Relaxed structures: Pm-3m ThTe(110) on Fm-3m Mg2Ge(111)

4 cells of ThTe(110) on 5 of Mg2Ge(111), with [001] along [1-21]; the film is strained by +2.9% and +0.8% in the plane and −1.5% along its normal. The learned potential PET-MAD placed the film on the substrate, for up to three pairs of terminations. DFT then relaxed up to 6 Å on each side of the interface, with the rest of the substrate held and the rest of the film rigid, and the same atoms of each slab alone.

The interface (35 Ge, 70 Mg, 20 Te and 20 Th atoms), relaxed in r2SCAN+rVV10:
145
Lattice="0 7.7679 0 -11.2121 -3.884 0 0 0 50.4" pbc="T T F"
Mg -6.728 -1.293 6.764
Mg -8.97 2.59 6.764
Mg -4.485 2.59 6.764
Mg -0.001 2.59 6.764
Mg -2.243 6.474 6.764
Ge -8.971 0 7.466
Ge -4.486 0 7.466
Ge -0.002 0 7.466
Ge -6.729 3.884 7.466
Ge -2.244 3.884 7.466
Mg -8.969 -2.589 8.465
Mg -6.726 1.295 8.465
Mg -2.242 1.295 8.465
Mg -4.484 5.179 8.465
Mg 0.001 5.179 8.465
Mg -8.968 0 10.263
Mg -4.484 0 10.263
Mg -11.211 3.884 10.263
Mg -6.726 3.884 10.263
Mg -2.241 3.884 10.263
Ge -8.97 -2.589 11.204
Ge -6.727 1.295 11.204
Ge -2.242 1.295 11.204
Ge -4.485 5.179 11.204
Ge 0 5.179 11.204
Mg -6.727 -1.295 12.104
Mg -8.97 2.589 12.104
Mg -4.485 2.589 12.104
Mg 0 2.589 12.104
Mg -2.242 6.473 12.104
Mg -8.97 -2.589 13.934
Mg -6.727 1.295 13.934
Mg -2.242 1.295 13.934
Mg -4.485 5.179 13.934
Mg 0 5.179 13.934
Ge -6.727 -1.295 14.85
Ge -8.97 2.589 14.85
Ge -4.485 2.589 14.85
Ge 0 2.589 14.85
Ge -2.242 6.473 14.85
Mg -8.97 0 15.765
Mg -4.485 0 15.765
Mg 0 0 15.765
Mg -6.727 3.884 15.765
Mg -2.242 3.884 15.765
Mg -6.727 -1.295 17.596
Mg -8.97 2.589 17.596
Mg -4.485 2.589 17.596
Mg 0 2.589 17.596
Mg -2.242 6.473 17.596
Ge -8.97 0 18.512
Ge -4.485 0 18.512
Ge 0 0 18.512
Ge -6.727 3.884 18.512
Ge -2.242 3.884 18.512
Mg -8.97 -2.589 19.427
Mg -6.727 1.295 19.427
Mg -2.242 1.295 19.427
Mg -4.485 5.179 19.427
Mg 0 5.179 19.427
Mg -8.97 0 21.258
Mg -4.485 0 21.258
Mg 0 0 21.258
Mg -6.727 3.884 21.258
Mg -2.242 3.884 21.258
Ge -8.97 -2.589 22.174
Ge -6.727 1.295 22.174
Ge -2.242 1.295 22.174
Ge -4.485 5.179 22.174
Ge 0 5.179 22.174
Mg -6.727 -1.295 23.089
Mg -8.97 2.589 23.089
Mg -4.485 2.589 23.089
Mg 0 2.589 23.089
Mg -2.242 6.473 23.089
Mg -8.97 -2.589 24.92
Mg -6.727 1.295 24.92
Mg -2.242 1.295 24.92
Mg -4.485 5.179 24.92
Mg 0 5.179 24.92
Ge -6.735 -1.309 25.811
Ge -4.484 2.616 25.84
Ge -2.234 6.46 25.811
Ge -11.206 -1.292 25.867
Ge -8.975 2.591 25.865
Mg -4.486 -0.009 26.696
Mg -8.946 -0.003 26.797
Mg -0.022 -0.004 26.796
Mg -6.754 3.892 26.791
Mg -2.215 3.893 26.793
Mg -6.729 -1.265 28.55
Mg -4.485 2.62 28.535
Mg -2.241 6.503 28.55
Mg -11.21 -1.282 28.624
Mg -8.972 2.604 28.62
Ge -4.486 -0.005 29.366
Ge -8.879 0.006 29.606
Ge -0.087 0.005 29.602
Ge -6.765 3.94 29.672
Ge -2.204 3.943 29.676
Mg -6.573 1.347 30.268
Mg -2.393 1.345 30.271
Mg -4.484 5.255 30.32
Mg -9.073 -2.549 30.365
Mg -11.104 1.336 30.363
Th -7.432 -0.344 32.88
Th -1.556 -0.328 32.887
Th -7.214 3.514 32.865
Th -1.775 3.509 32.869
Te -10.129 -2.277 33.041
Te -10.074 1.601 33.043
Te -4.495 1.614 32.984
Te -4.494 5.511 33.072
Te -7.287 -2.292 35.626
Th -10.102 -0.342 35.613
Th -4.498 -0.311 35.611
Te -7.298 1.587 35.602
Te -1.695 1.587 35.603
Th -10.098 3.541 35.611
Th -4.492 3.53 35.614
Te -1.702 5.487 35.63
Te -10.101 -2.281 38.321
Th -7.298 -0.339 38.321
Th -1.692 -0.339 38.321
Te -10.101 1.603 38.321
Te -4.495 1.603 38.321
Th -7.298 3.545 38.321
Th -1.692 3.545 38.321
Te -4.495 5.487 38.321
Te -7.302 -2.281 40.95
Te -7.302 1.603 40.95
Te -1.696 1.603 40.95
Te -1.696 5.487 40.95
Th -10.098 -0.332 41.011
Th -4.492 -0.332 41.011
Th -10.098 3.552 41.011
Th -4.492 3.552 41.011
Th -7.301 -0.337 43.44
Th -1.695 -0.337 43.44
Th -7.301 3.547 43.44
Th -1.695 3.547 43.44
Te -10.1 -2.275 43.763
Te -10.1 1.608 43.763
Te -4.494 1.608 43.763
Te -4.494 5.492 43.763

The strained slab of Pm-3m ThTe(110) alone (20 Te and 20 Th atoms), relaxed in r2SCAN+rVV10:
40
Lattice="0 7.7679 0 -11.2121 -3.884 0 0 0 24" pbc="T T F"
Te -10.087 -2.212 6.519
Te -10.087 1.672 6.519
Te -4.481 1.672 6.519
Te -4.481 5.556 6.519
Th -7.285 -0.27 6.778
Th -1.679 -0.27 6.778
Th -7.285 3.614 6.778
Th -1.679 3.614 6.778
Th -10.087 -0.27 9.245
Th -4.481 -0.27 9.245
Th -10.087 3.614 9.245
Th -4.481 3.614 9.245
Te -7.284 -2.212 9.313
Te -7.284 1.672 9.313
Te -1.678 1.672 9.313
Te -1.678 5.556 9.313
Te -10.087 -2.212 12.001
Th -7.284 -0.27 12.001
Th -1.678 -0.27 12.001
Te -10.087 1.672 12.001
Te -4.481 1.672 12.001
Th -7.284 3.614 12.001
Th -1.678 3.614 12.001
Te -4.481 5.556 12.001
Te -7.288 -2.212 14.63
Te -7.288 1.672 14.63
Te -1.682 1.672 14.63
Te -1.682 5.556 14.63
Th -10.085 -0.263 14.691
Th -4.479 -0.263 14.691
Th -10.085 3.621 14.691
Th -4.479 3.621 14.691
Th -7.287 -0.268 17.12
Th -1.681 -0.268 17.12
Th -7.287 3.615 17.12
Th -1.681 3.615 17.12
Te -10.086 -2.207 17.443
Te -10.086 1.677 17.443
Te -4.48 1.677 17.443
Te -4.48 5.561 17.443
